Relaxed structures from a DFT study of interstitial B at the coincidence interface of RuAl(110) with N-terminated TiN(111)

They can include metastable forms and reference structures, such as a clean host or a free molecule. Learned potentials proposed many of the starting structures, and made any amorphous part.

A periodic cell (Al78BN84Ru78Ti63), relaxed in r2SCAN with the first 68 atoms held:
304
Lattice="-2.9827 8.4365 0 -17.8964 -4.2182 0 0.0428 -0.6317 20.9972" pbc="T T T"
Ti -6.276 -0.769 17.341
Ti -1.321 0.802 17.264
Ti -15.205 1.019 17.34
Ti -4.257 1.421 17.283
Ti -18.213 1.636 17.342
Ti -11.225 5.445 17.327
Ti -3.301 6.458 17.33
Ti -16.229 -4.036 17.393
Ti -11.24 -2.417 17.398
Ti -17.233 -1.185 17.447
Ti -9.238 -0.168 17.371
Ti -12.188 0.432 17.402
Ti -7.21 2.055 17.411
Ti -16.2 3.789 17.416
Ti -5.223 4.242 17.444
Ti -8.235 4.855 17.353
Ti -6.272 7.06 17.384
Ti -14.247 -1.791 17.511
Ti -10.185 2.658 17.452
Ti -13.209 3.204 17.458
Ti -2.273 3.633 17.485
N -17.883 -4.485 18.329
N -19.894 1.172 18.316
N -3.921 3.05 18.325
N -17.866 3.3 18.32
N -6.909 3.782 18.322
N -18.877 -1.853 18.401
N -2.942 0.342 18.428
N -14.887 2.618 18.404
N -9.933 4.431 18.433
N -4.916 5.973 18.383
N -15.898 -2.361 18.492
N -10.828 -0.698 18.526
N -16.986 0.495 18.493
N -5.899 0.877 18.505
N -8.864 1.602 18.53
N -11.845 2.06 18.506
N -12.892 4.904 18.521
N -12.853 -2.908 18.565
N -7.933 -1.406 18.616
N -13.88 -0.031 18.613
N -7.905 6.545 18.618
Ru -12.301 -0.96 19.931
Ru -15.267 -0.964 19.99
Ru -9.402 -0.799 20.03
Ru -6.415 -0.804 19.986
Al -1.974 1.276 20.005
Ru -18.279 -0.886 20.083
Ru -3.489 -0.833 20.1
Al -13.861 1.266 20.127
Ru -9.4 3.31 20.069
Ru -12.399 3.364 20.076
Al -10.833 5.459 20.068
Al -16.813 -3.007 20.161
Al -10.811 -3.02 20.215
Al -19.839 1.221 20.199
Al -16.813 1.253 20.227
Al -10.934 1.277 20.153
Al -7.927 1.266 20.227
Al -4.974 1.277 20.187
Ru -18.278 3.332 20.22
Ru -3.528 3.348 20.229
Ru -15.349 3.351 20.187
Ru -6.46 3.392 20.171
Al -7.901 5.463 20.235
Al -4.966 5.511 20.235
Ru -3.383 7.598 20.181
Al -13.825 -3.034 20.267
Ru -18.413 -2.36 1.161
Ru -15.411 -2.363 1.212
Ru -12.379 -2.338 1.22
Al -16.875 -0.257 1.239
Al -13.906 -0.262 1.237
Ru -15.363 1.83 1.175
Ru -12.409 1.83 1.152
Ru -9.443 1.832 1.204
Ru -18.372 1.861 1.201
Ru -6.455 1.862 1.217
Ru -3.456 1.89 1.179
Al -13.86 3.968 1.237
Al -10.913 3.963 1.2
Ru -12.378 6.111 1.176
Ru -9.455 6.094 1.151
Ru -6.476 6.091 1.246
Ru -3.479 6.078 1.209
Al -10.924 -0.247 1.256
Al -7.905 -0.241 1.271
Al -4.962 -0.232 1.272
Al -2.027 -0.243 1.257
Al -19.902 3.966 1.302
Al -16.863 3.968 1.31
Al -7.972 3.97 1.273
Al -4.986 3.983 1.345
Al -1.936 3.981 1.261
Al -16.924 -2.362 3.307
Al -13.896 -2.365 3.319
Al -10.885 -2.364 3.315
Ru -18.382 -0.251 3.342
Ru -15.4 -0.255 3.325
Ru -12.406 -0.255 3.328
Ru -9.411 -0.252 3.345
Al -19.872 1.863 3.336
Al -16.882 1.858 3.314
Al -13.894 1.851 3.306
Al -10.923 1.851 3.316
Al -7.926 1.859 3.336
Al -4.939 1.866 3.34
Al -1.989 1.862 3.324
Ru -15.37 3.962 3.333
Ru -12.393 3.959 3.305
Ru -9.439 3.963 3.325
Al -10.9 6.075 3.308
Al -7.962 6.075 3.329
Al -4.957 6.074 3.344
Ru -6.438 -0.246 3.351
Ru -3.472 -0.245 3.357
Ru -18.382 3.969 3.355
Ru -6.459 3.966 3.375
Ru -3.453 3.966 3.369
Ru -3.489 8.19 3.352
Ru -18.404 -2.364 5.439
Ru -15.408 -2.369 5.391
Ru -12.384 -2.374 5.4
Ru -9.396 -2.37 5.407
Al -16.907 -0.257 5.447
Al -13.898 -0.262 5.43
Al -10.899 -0.255 5.429
Ru -18.376 1.856 5.447
Ru -15.397 1.851 5.422
Ru -12.414 1.853 5.409
Ru -9.405 1.86 5.415
Al -19.88 3.963 5.448
Al -16.865 3.963 5.442
Al -13.88 3.955 5.441
Al -10.925 3.954 5.449
Ru -9.428 6.074 5.441
Ru -6.451 6.077 5.441
Al -4.958 -0.25 5.475
Al -1.994 -0.254 5.467
Al -7.907 -0.248 5.469
Ru -6.426 1.862 5.467
Ru -3.468 1.862 5.483
Al -7.941 3.968 5.457
Al -4.94 3.97 5.475
Al -1.975 3.969 5.48
Ru -3.463 6.073 5.455
Al -13.909 -2.35 7.402
Al -10.822 -2.361 7.448
Al -10.89 1.843 7.435
Al -16.907 -2.36 7.455
Ru -12.372 -0.268 7.544
Ru -15.411 -0.247 7.536
Al -13.931 1.848 7.498
Al -16.898 1.856 7.536
Al -7.898 1.858 7.52
Al -10.91 6.061 7.52
Al -7.964 6.068 7.52
Al -4.942 6.072 7.536
Ru -9.401 -0.257 7.551
Ru -6.414 -0.268 7.643
Ru -3.487 -0.284 7.618
Ru -0.501 -0.28 7.571
Ru -18.401 -0.229 7.622
Al -19.856 1.861 7.552
Al -4.953 1.862 7.592
Al -1.995 1.852 7.564
Ru -12.418 3.931 7.591
Ru -18.359 3.963 7.558
Ru -15.368 3.952 7.577
Ru -9.419 3.963 7.574
Ru -6.426 3.995 7.59
Ru -3.455 3.991 7.646
Ru -12.415 -2.459 9.43
Al -13.891 -0.115 9.471
Al -19.876 3.993 9.525
Ru -18.329 -2.401 9.62
Ru -15.395 -2.345 9.577
Al -16.887 -0.287 9.555
Al -10.883 -0.346 9.602
Al -7.941 -0.272 9.555
Al -2.03 -0.221 9.585
Ru -12.299 1.85 9.561
Ru -9.383 1.801 9.619
Al -10.86 3.925 9.6
Al -7.91 3.925 9.562
Al -4.895 3.916 9.639
Al -16.928 3.958 9.604
Ru -9.4 -2.419 9.668
Al -5 -0.263 9.727
Ru -3.426 1.829 9.719
Ru -15.454 1.858 9.721
Ru -6.43 1.885 9.719
Al -1.947 3.905 9.682
Ru -18.443 1.929 9.823
Al -13.856 3.904 9.781
Ru -9.42 5.997 9.803
Ru -6.431 5.991 9.763
Ru -3.532 6.148 9.863
B -13.774 -1.767 10.863
N -7.949 -1.345 11.168
N -0.013 -0.297 11.211
N -1.965 5.237 11.179
N -7.907 6.617 11.177
N -2.95 0.302 11.273
N -16.718 0.497 11.287
N -4.001 3.141 11.288
N -17.847 3.376 11.31
N -6.979 3.607 11.264
N -9.953 4.332 11.29
N -5.012 5.909 11.265
N -18.862 -1.619 11.378
N -13.83 -0.387 11.436
N -5.913 0.776 11.364
N -14.889 2.875 11.392
N -12.925 4.882 11.37
N -12.92 -2.823 11.466
N -15.891 -2.318 11.511
N -10.93 -0.724 11.491
N -8.927 1.434 11.471
N -11.945 2.157 11.474
Ti -13.612 1.531 12.188
Ti -2.643 2.002 12.34
Ti -16.534 2.189 12.343
Ti -5.661 2.55 12.346
Ti -19.513 2.777 12.28
Ti -17.563 -2.795 12.382
Ti -9.565 -1.839 12.405
Ti -7.606 0.359 12.442
Ti -10.604 0.998 12.358
Ti -8.634 3.165 12.381
Ti -3.66 4.773 12.392
Ti -6.605 5.375 12.424
Ti -9.569 5.976 12.449
Ti -4.612 7.626 12.399
Ti -14.611 -3.447 12.525
Ti -15.624 -0.648 12.535
Ti -4.62 -0.237 12.467
Ti -18.561 -0.025 12.457
Ti -11.605 3.794 12.517
Ti -14.534 4.421 12.528
Ti -12.43 -1.214 12.683
N -1.324 0.845 13.642
N -18.2 1.666 13.627
N -2.303 3.663 13.645
N -5.28 4.232 13.635
N -8.254 4.84 13.648
N -3.292 6.457 13.601
N -6.277 7.038 13.64
N -16.234 -4.019 13.68
N -17.222 -1.176 13.704
N -6.278 -0.792 13.682
N -9.238 -0.18 13.729
N -15.192 1.046 13.679
N -4.288 1.444 13.656
N -7.261 2.026 13.68
N -10.24 2.639 13.713
N -13.233 3.23 13.712
N -16.21 3.844 13.733
N -11.228 5.469 13.689
N -11.197 -2.382 13.783
N -14.221 -1.803 13.785
N -12.223 0.456 13.758
Ti -17.86 -4.539 14.815
Ti -2.971 0.265 14.843
Ti -18.874 -1.703 14.864
Ti -7.897 -1.324 14.91
Ti -16.88 0.503 14.903
Ti -5.944 0.881 14.888
Ti -19.87 1.122 14.857
Ti -8.908 1.51 14.93
Ti -11.914 2.093 14.93
Ti -14.871 2.701 14.907
Ti -3.946 3.114 14.857
Ti -17.858 3.279 14.884
Ti -6.929 3.711 14.867
Ti -9.898 4.33 14.907
Ti -4.984 5.931 14.866
Ti -7.937 6.533 14.885
Ti -12.896 -2.911 15.011
Ti -15.878 -2.299 14.961
Ti -10.835 -0.711 14.971
Ti -13.891 -0.13 14.967
Ti -12.883 4.959 14.951
N -1.644 -0.851 16.045
N -14.539 -3.436 16.141
N -17.547 -2.849 16.068
N -4.616 -0.257 16.103
N -18.545 -0.055 16.102
N -7.589 0.374 16.145
N -2.634 1.98 16.052
N -16.54 2.164 16.11
N -5.605 2.582 16.08
N -19.534 2.793 16.056
N -8.581 3.189 16.118
N -11.559 3.77 16.137
N -3.623 4.781 16.056
N -6.593 5.397 16.079
N -9.564 6.003 16.112
N -9.555 -1.833 16.167
N -12.557 -1.245 16.204
N -15.554 -0.67 16.178
N -10.561 0.99 16.166
N -13.551 1.557 16.15
N -14.527 4.357 16.16

A slab (Al78BN84Ru78Ti63), relaxed in r2SCAN with the first 68 atoms held:
304
Lattice="-2.9827 8.4365 0 -17.8964 -4.2182 0 0 0 32.23" pbc="T T F"
Ti -1.321 0.802 12.336
Ti -6.276 -0.769 12.412
Ti -9.238 -0.168 12.442
Ti -15.205 1.019 12.412
Ti -4.257 1.421 12.355
Ti -18.213 1.636 12.414
Ti -8.235 4.855 12.425
Ti -11.225 5.445 12.398
Ti -3.301 6.458 12.401
Ti -11.24 -2.417 12.469
Ti -17.233 -1.185 12.519
Ti -12.188 0.432 12.473
Ti -7.21 2.055 12.483
Ti -10.185 2.658 12.524
Ti -13.209 3.204 12.53
Ti -16.2 3.789 12.487
Ti -5.223 4.242 12.515
Ti -19.212 4.401 12.464
Ti -6.272 7.06 12.455
Ti -14.247 -1.791 12.582
Ti -2.273 3.633 12.556
N -3.921 3.05 13.396
N -17.866 3.3 13.392
N -6.909 3.782 13.394
N -1.998 5.39 13.387
N -2.969 8.17 13.4
N -2.942 0.342 13.499
N -0.981 2.365 13.473
N -14.887 2.618 13.476
N -9.933 4.431 13.505
N -4.916 5.973 13.455
N -12.853 -2.908 13.636
N -15.898 -2.361 13.563
N -10.828 -0.698 13.597
N -16.986 0.495 13.564
N -5.899 0.877 13.577
N -8.864 1.602 13.601
N -11.845 2.06 13.577
N -12.892 4.904 13.593
N -7.933 -1.406 13.687
N -13.88 -0.031 13.684
N -7.905 6.545 13.69
Ru -12.301 -0.96 15.003
Ru -15.267 -0.964 15.062
Ru -9.402 -0.799 15.101
Ru -6.415 -0.804 15.058
Al -1.974 1.276 15.077
Ru -9.4 3.31 15.141
Ru -12.399 3.364 15.148
Al -10.833 5.459 15.139
Al -16.813 -3.007 15.232
Ru -18.279 -0.886 15.155
Al -13.861 1.266 15.199
Al -10.934 1.277 15.225
Ru -6.46 3.392 15.242
Ru -6.472 7.604 15.171
Al -13.825 -3.034 15.338
Al -16.813 1.253 15.299
Al -7.927 1.266 15.298
Al -4.974 1.277 15.258
Ru -18.278 3.332 15.291
Ru -3.528 3.348 15.3
Ru -15.349 3.351 15.258
Al -13.794 5.417 15.286
Al -1.943 5.439 15.27
Al -7.901 5.463 15.307
Al -4.966 5.511 15.307
Ru -3.383 7.598 15.253
B -10.244 2.66 6.198
N -12.89 -2.909 6.546
N -15.854 -2.284 6.535
N -7.93 -1.296 6.51
N -13.848 -0.06 6.534
N -2.983 0.304 6.503
N -16.847 0.513 6.528
N -5.996 0.913 6.497
N -9.139 1.689 6.48
N -11.633 2.19 6.487
N -0.955 2.526 6.509
N -14.829 2.704 6.541
N -3.946 3.127 6.504
N -17.839 3.32 6.531
N -9.963 4.088 6.494
N -1.946 5.334 6.51
N -4.938 5.939 6.501
N -7.974 6.506 6.499
N -2.94 8.155 6.503
N -10.909 -0.7 6.602
N -6.923 3.726 6.559
N -12.9 4.92 6.591
Ti -7.629 0.422 7.225
Ti -13.487 1.622 7.241
Ti -9.597 5.985 7.237
Ti -4.601 7.649 7.241
Ti -14.557 -3.419 7.309
Ti -17.518 -2.799 7.267
Ti -9.583 -1.813 7.339
Ti -12.587 -1.233 7.341
Ti -15.526 -0.586 7.298
Ti -4.642 -0.207 7.25
Ti -18.518 0.004 7.275
Ti -2.61 2.008 7.253
Ti -16.521 2.204 7.29
Ti -5.56 2.61 7.295
Ti -19.512 2.817 7.259
Ti -14.589 4.416 7.344
Ti -3.598 4.83 7.273
Ti -6.566 5.453 7.284
Ti -8.418 3.252 7.509
Ti -11.698 3.905 7.54
Ti -10.603 0.842 7.585
N -6.298 -0.783 8.745
N -14.193 -1.785 8.83
N -17.182 -1.18 8.814
N -9.253 -0.167 8.802
N -12.223 0.434 8.827
N -1.302 0.829 8.776
N -15.182 1.02 8.82
N -4.308 1.43 8.768
N -18.17 1.625 8.809
N -7.292 2.033 8.788
N -13.191 3.221 8.822
N -2.277 3.644 8.784
N -16.175 3.838 8.819
N -5.273 4.246 8.788
N -19.175 4.445 8.799
N -8.283 4.845 8.791
N -11.237 5.449 8.801
N -3.275 6.449 8.783
N -6.29 7.045 8.769
N -11.243 -2.396 8.858
N -10.245 2.623 8.962
Ti -2.972 0.279 9.879
Ti -16.823 0.492 9.934
Ti -5.968 0.886 9.922
Ti -0.97 2.508 9.914
Ti -3.948 3.106 9.935
Ti -17.829 3.291 9.941
Ti -1.939 5.312 9.928
Ti -4.959 5.923 9.93
Ti -7.972 6.537 9.932
Ti -2.919 8.118 9.874
Ti -12.881 -2.908 10.004
Ti -15.858 -2.309 9.979
Ti -7.958 -1.313 9.96
Ti -10.889 -0.748 10.047
Ti -13.835 -0.122 9.983
Ti -8.918 1.518 10.045
Ti -14.854 2.7 9.967
Ti -6.888 3.723 10.003
Ti -9.904 4.313 10
Ti -12.923 4.949 10.023
Ti -11.883 2.103 10.05
N -17.52 -2.856 11.124
N -4.618 -0.252 11.149
N -2.616 1.967 11.114
N -19.526 2.788 11.115
N -3.612 4.774 11.13
N -6.592 5.411 11.149
N -4.629 7.591 11.103
N -9.571 -1.842 11.229
N -15.539 -0.676 11.225
N -18.522 -0.065 11.165
N -7.581 0.369 11.211
N -10.566 0.971 11.249
N -13.551 1.543 11.216
N -16.534 2.157 11.168
N -5.599 2.577 11.155
N -8.583 3.197 11.205
N -11.574 3.771 11.221
N -14.539 4.351 11.226
N -17.51 4.991 11.189
N -9.57 6.006 11.168
N -12.566 -1.258 11.258
Ru -12.37 1.205 17.229
Ru -0.471 1.232 17.234
Ru -3.415 1.262 17.249
Ru -9.419 5.47 17.228
Ru -15.367 -2.988 17.287
Al -16.83 -0.883 17.312
Al -13.864 -0.888 17.31
Al -10.89 -0.873 17.329
Al -7.873 -0.865 17.346
Al -4.925 -0.86 17.341
Ru -18.328 1.234 17.278
Ru -15.32 1.205 17.251
Ru -9.406 1.206 17.278
Ru -6.418 1.235 17.291
Al -13.821 3.345 17.315
Al -10.876 3.339 17.273
Al -7.937 3.343 17.342
Al -1.892 3.353 17.334
Ru -15.323 5.473 17.3
Ru -12.341 5.487 17.254
Ru -6.437 5.464 17.318
Ru -3.436 5.452 17.285
Al -4.967 7.567 17.326
Al -19.857 3.341 17.374
Al -16.819 3.343 17.385
Al -4.947 3.356 17.416
Al -16.866 -2.981 19.392
Al -13.861 -2.982 19.412
Ru -18.332 -0.869 19.416
Ru -15.354 -0.872 19.405
Ru -12.372 -0.87 19.415
Ru -9.39 -0.87 19.427
Ru -6.406 -0.864 19.426
Al -16.834 1.243 19.396
Al -13.852 1.239 19.395
Al -10.89 1.237 19.4
Al -7.911 1.239 19.417
Al -4.906 1.248 19.405
Al -1.935 1.244 19.39
Ru -12.358 3.347 19.387
Ru -9.407 3.346 19.404
Ru -6.43 3.344 19.446
Ru -3.414 3.349 19.438
Ru -18.34 3.354 19.436
Ru -15.334 3.35 19.418
Al -13.84 5.457 19.413
Al -10.876 5.461 19.404
Al -7.926 5.458 19.407
Al -4.923 5.455 19.418
Al -1.933 5.463 19.411
Ru -6.413 7.573 19.427
Ru -3.443 7.572 19.427
Ru -15.359 -2.976 21.525
Al -16.842 -0.865 21.524
Al -13.865 -0.868 21.522
Al -10.882 -0.867 21.527
Al -7.9 -0.863 21.531
Al -4.918 -0.861 21.535
Ru -18.332 1.245 21.525
Ru -15.35 1.243 21.523
Ru -12.372 1.241 21.526
Ru -9.396 1.242 21.531
Ru -6.409 1.246 21.534
Ru -3.422 1.249 21.531
Ru -0.444 1.246 21.526
Al -19.835 3.352 21.525
Al -16.839 3.353 21.519
Al -13.85 3.351 21.514
Al -10.886 3.352 21.518
Al -7.918 3.354 21.531
Al -4.918 3.355 21.529
Al -1.927 3.358 21.531
Ru -15.35 5.461 21.528
Ru -12.368 5.462 21.531
Ru -9.394 5.465 21.535
Ru -6.416 5.462 21.532
Ru -3.428 5.463 21.532
Al -4.921 7.573 21.534
Al -16.847 -2.971 23.631
Al -13.864 -2.972 23.628
Ru -18.336 -0.862 23.622
Ru -15.354 -0.864 23.619
Ru -12.374 -0.865 23.621
Ru -9.392 -0.862 23.626
Ru -6.409 -0.859 23.628
Al -16.843 1.246 23.629
Al -13.862 1.245 23.631
Al -10.885 1.246 23.635
Al -7.903 1.247 23.636
Al -4.916 1.248 23.636
Al -1.932 1.248 23.636
Ru -18.336 3.355 23.618
Ru -15.351 3.355 23.616
Ru -12.372 3.355 23.619
Ru -9.396 3.355 23.625
Ru -6.412 3.356 23.624
Ru -3.426 3.358 23.624
Al -13.862 5.465 23.634
Al -10.882 5.466 23.64
Al -7.903 5.466 23.64
Al -4.92 5.466 23.634
Al -1.931 5.465 23.629
Ru -6.409 7.577 23.627
Ru -3.424 7.575 23.623
Ru -15.356 -2.97 25.723
Al -16.844 -0.858 25.707
Al -13.866 -0.859 25.707
Al -10.885 -0.861 25.71
Al -7.9 -0.86 25.713
Al -4.917 -0.863 25.713
Ru -12.375 1.248 25.728
Ru -9.393 1.248 25.731
Ru -6.407 1.25 25.728
Ru -3.424 1.249 25.729
Ru -0.44 1.249 25.727
Ru -18.335 1.252 25.723
Ru -15.354 1.253 25.724
Al -19.828 3.357 25.706
Al -16.845 3.359 25.703
Al -13.864 3.36 25.705
Al -10.885 3.357 25.71
Al -7.902 3.357 25.711
Al -4.916 3.358 25.709
Al -1.931 3.359 25.708
Ru -15.358 5.467 25.724
Ru -12.375 5.469 25.731
Ru -9.393 5.466 25.734
Ru -6.407 5.464 25.73
Ru -3.423 5.467 25.724
Al -4.915 7.575 25.711

A slab (Al78BN84Ru78Ti63), relaxed in r2SCAN with the first 68 atoms held:
304
Lattice="-2.9827 8.4365 0 -17.8964 -4.2182 0 0 0 32.23" pbc="T T F"
Ti -1.321 0.802 12.336
Ti -6.276 -0.769 12.412
Ti -9.238 -0.168 12.442
Ti -15.205 1.019 12.412
Ti -4.257 1.421 12.355
Ti -18.213 1.636 12.414
Ti -8.235 4.855 12.425
Ti -11.225 5.445 12.398
Ti -3.301 6.458 12.401
Ti -11.24 -2.417 12.469
Ti -17.233 -1.185 12.519
Ti -12.188 0.432 12.473
Ti -7.21 2.055 12.483
Ti -10.185 2.658 12.524
Ti -13.209 3.204 12.53
Ti -16.2 3.789 12.487
Ti -5.223 4.242 12.515
Ti -19.212 4.401 12.464
Ti -6.272 7.06 12.455
Ti -14.247 -1.791 12.582
Ti -2.273 3.633 12.556
N -3.921 3.05 13.396
N -17.866 3.3 13.392
N -6.909 3.782 13.394
N -1.998 5.39 13.387
N -2.969 8.17 13.4
N -2.942 0.342 13.499
N -0.981 2.365 13.473
N -14.887 2.618 13.476
N -9.933 4.431 13.505
N -4.916 5.973 13.455
N -12.853 -2.908 13.636
N -15.898 -2.361 13.563
N -10.828 -0.698 13.597
N -16.986 0.495 13.564
N -5.899 0.877 13.577
N -8.864 1.602 13.601
N -11.845 2.06 13.577
N -12.892 4.904 13.593
N -7.933 -1.406 13.687
N -13.88 -0.031 13.684
N -7.905 6.545 13.69
Ru -12.301 -0.96 15.003
Ru -15.267 -0.964 15.062
Ru -9.402 -0.799 15.101
Ru -6.415 -0.804 15.058
Al -1.974 1.276 15.077
Ru -9.4 3.31 15.141
Ru -12.399 3.364 15.148
Al -10.833 5.459 15.139
Al -16.813 -3.007 15.232
Ru -18.279 -0.886 15.155
Al -13.861 1.266 15.199
Al -10.934 1.277 15.225
Ru -6.46 3.392 15.242
Ru -6.472 7.604 15.171
Al -13.825 -3.034 15.338
Al -16.813 1.253 15.299
Al -7.927 1.266 15.298
Al -4.974 1.277 15.258
Ru -18.278 3.332 15.291
Ru -3.528 3.348 15.3
Ru -15.349 3.351 15.258
Al -13.794 5.417 15.286
Al -1.943 5.439 15.27
Al -7.901 5.463 15.307
Al -4.966 5.511 15.307
Ru -3.383 7.598 15.253
N -15.862 -2.291 6.54
N -7.932 -1.292 6.541
N -2.956 0.321 6.5
N -16.857 0.518 6.537
N -5.947 0.921 6.52
N -8.925 1.519 6.549
N -0.954 2.533 6.512
N -3.948 3.134 6.51
N -17.85 3.335 6.534
N -6.937 3.728 6.522
N -9.92 4.326 6.541
N -1.95 5.341 6.513
N -4.942 5.941 6.506
N -7.933 6.54 6.517
N -2.943 8.158 6.505
N -12.888 -2.898 6.559
N -10.907 -0.689 6.56
N -13.879 -0.087 6.559
N -11.898 2.117 6.563
N -14.872 2.725 6.558
N -12.898 4.931 6.558
Ti -2.617 2.022 7.247
Ti -4.607 7.643 7.236
Ti -14.541 -3.407 7.305
Ti -17.523 -2.799 7.264
Ti -9.58 -1.805 7.302
Ti -12.555 -1.201 7.317
Ti -15.535 -0.594 7.299
Ti -4.616 -0.192 7.251
Ti -18.522 0.012 7.269
Ti -7.596 0.407 7.293
Ti -10.569 1.007 7.322
Ti -13.548 1.609 7.317
Ti -16.531 2.217 7.289
Ti -5.604 2.622 7.268
Ti -19.515 2.822 7.255
Ti -8.588 3.219 7.293
Ti -11.57 3.818 7.309
Ti -14.55 4.423 7.316
Ti -3.614 4.832 7.263
Ti -6.6 5.428 7.264
Ti -9.584 6.028 7.278
N -17.191 -1.181 8.83
N -6.275 -0.77 8.814
N -9.256 -0.168 8.844
N -1.297 0.831 8.792
N -4.285 1.433 8.797
N -18.181 1.627 8.824
N -7.264 2.037 8.829
N -2.278 3.647 8.799
N -16.194 3.843 8.845
N -5.275 4.248 8.796
N -19.182 4.446 8.815
N -8.261 4.843 8.814
N -11.241 5.444 8.837
N -3.276 6.45 8.797
N -6.273 7.054 8.795
N -11.236 -2.387 8.858
N -14.208 -1.79 8.858
N -12.23 0.42 8.86
N -15.201 1.017 8.852
N -10.243 2.634 8.852
N -13.215 3.235 8.858
Ti -2.968 0.286 9.872
Ti -16.838 0.49 9.937
Ti -5.959 0.901 9.931
Ti -0.97 2.51 9.912
Ti -3.957 3.105 9.932
Ti -17.835 3.295 9.937
Ti -6.926 3.719 9.95
Ti -9.91 4.327 9.944
Ti -1.953 5.312 9.922
Ti -4.971 5.923 9.925
Ti -7.962 6.53 9.937
Ti -2.923 8.119 9.873
Ti -12.879 -2.907 9.996
Ti -15.857 -2.312 9.978
Ti -7.938 -1.312 9.962
Ti -10.868 -0.714 9.985
Ti -13.838 -0.125 9.979
Ti -8.911 1.514 9.996
Ti -11.892 2.108 9.993
Ti -14.867 2.703 9.969
Ti -12.897 4.932 9.97
N -17.523 -2.856 11.131
N -2.616 1.968 11.119
N -19.529 2.788 11.119
N -3.614 4.775 11.133
N -6.596 5.405 11.148
N -4.628 7.589 11.108
N -9.574 -1.838 11.206
N -12.56 -1.253 11.249
N -15.541 -0.675 11.231
N -4.615 -0.252 11.157
N -18.524 -0.066 11.171
N -7.584 0.371 11.21
N -10.566 0.978 11.226
N -13.549 1.544 11.21
N -16.536 2.159 11.172
N -5.601 2.583 11.156
N -8.591 3.196 11.189
N -11.568 3.767 11.205
N -14.531 4.357 11.218
N -17.51 4.993 11.195
N -9.571 6.003 11.164
Ru -12.371 1.206 17.229
Ru -0.469 1.232 17.234
Ru -3.414 1.263 17.248
Ru -9.419 5.47 17.226
Ru -15.366 -2.988 17.287
Al -16.829 -0.884 17.314
Al -13.864 -0.888 17.311
Al -10.89 -0.872 17.33
Al -7.875 -0.865 17.346
Al -4.925 -0.859 17.338
Ru -18.327 1.234 17.277
Ru -15.32 1.204 17.252
Ru -9.407 1.208 17.278
Ru -6.418 1.236 17.29
Al -13.823 3.345 17.317
Al -10.878 3.339 17.274
Al -7.936 3.343 17.341
Al -1.891 3.354 17.335
Ru -15.323 5.474 17.3
Ru -12.343 5.487 17.254
Ru -6.436 5.465 17.317
Ru -3.435 5.453 17.285
Al -4.965 7.567 17.326
Al -19.855 3.341 17.375
Al -16.819 3.343 17.386
Al -4.946 3.357 17.414
Al -16.862 -2.98 19.392
Al -13.861 -2.982 19.411
Ru -18.33 -0.869 19.419
Ru -15.352 -0.872 19.409
Ru -12.373 -0.87 19.417
Ru -9.393 -0.87 19.428
Ru -6.405 -0.864 19.423
Al -16.832 1.242 19.398
Al -13.854 1.239 19.397
Al -10.893 1.237 19.4
Al -7.91 1.237 19.415
Al -4.906 1.248 19.402
Al -1.938 1.244 19.382
Ru -15.336 3.348 19.422
Ru -12.36 3.345 19.39
Ru -9.406 3.345 19.402
Ru -6.43 3.344 19.444
Ru -18.338 3.354 19.438
Ru -3.414 3.351 19.436
Al -13.843 5.455 19.413
Al -10.872 5.46 19.396
Al -7.926 5.458 19.404
Al -4.923 5.456 19.416
Al -1.93 5.463 19.411
Ru -6.414 7.573 19.424
Ru -3.44 7.573 19.428
Ru -15.351 -2.976 21.524
Al -16.837 -0.867 21.533
Al -13.865 -0.868 21.536
Al -10.888 -0.87 21.534
Al -7.896 -0.862 21.528
Al -4.917 -0.861 21.531
Ru -18.33 1.243 21.526
Ru -15.35 1.242 21.525
Ru -12.373 1.241 21.527
Ru -9.396 1.239 21.528
Ru -6.407 1.246 21.531
Ru -3.423 1.249 21.529
Ru -0.456 1.246 21.511
Al -10.883 3.349 21.517
Al -19.829 3.353 21.532
Al -16.838 3.351 21.534
Al -13.855 3.351 21.522
Al -7.917 3.351 21.527
Al -4.917 3.356 21.525
Al -1.929 3.36 21.53
Ru -15.356 5.46 21.527
Ru -12.356 5.461 21.516
Ru -9.392 5.464 21.532
Ru -6.418 5.461 21.528
Ru -3.427 5.465 21.529
Al -4.924 7.57 21.531
Al -16.876 -2.97 23.573
Al -13.863 -2.973 23.641
Ru -18.344 -0.861 23.622
Ru -15.35 -0.871 23.648
Ru -12.375 -0.873 23.649
Ru -9.383 -0.863 23.623
Ru -6.405 -0.859 23.625
Al -16.841 1.243 23.634
Al -13.862 1.247 23.636
Al -10.883 1.24 23.632
Al -7.9 1.245 23.628
Al -4.914 1.248 23.636
Al -1.937 1.248 23.636
Al -19.828 1.251 23.627
Ru -18.333 3.361 23.645
Ru -15.354 3.36 23.644
Ru -12.363 3.352 23.618
Ru -9.391 3.352 23.62
Ru -6.411 3.355 23.619
Ru -3.429 3.359 23.619
Al -13.832 5.461 23.576
Al -10.876 5.464 23.639
Al -7.904 5.464 23.64
Al -4.922 5.466 23.627
Ru -6.411 7.574 23.623
Ru -3.431 7.574 23.621
Ru -18.315 -2.97 25.714
Al -7.904 -0.867 25.713
Al -4.916 -0.864 25.713
Al -16.861 -0.834 25.721
Al -10.86 -0.833 25.724
Ru -18.344 1.242 25.724
Ru -6.413 1.244 25.723
Ru -3.425 1.244 25.732
Ru -15.353 1.251 25.73
Ru -12.364 1.254 25.729
Ru -9.382 1.259 25.725
Al -19.852 3.326 25.72
Al -13.844 3.333 25.719
Al -4.923 3.346 25.707
Al -1.937 3.346 25.711
Al -10.878 3.367 25.712
Al -7.894 3.366 25.709
Ru -12.394 5.467 25.717
Ru -9.392 5.468 25.736
Ru -6.4 5.466 25.725
Ru -3.433 5.452 25.719
Al -4.911 7.58 25.711
Ru -15.407 -2.973 25.767
Al -13.859 -0.859 25.754
Al -16.85 3.355 25.75
Ru -15.306 5.465 25.767
B -13.865 -2.97 26.93
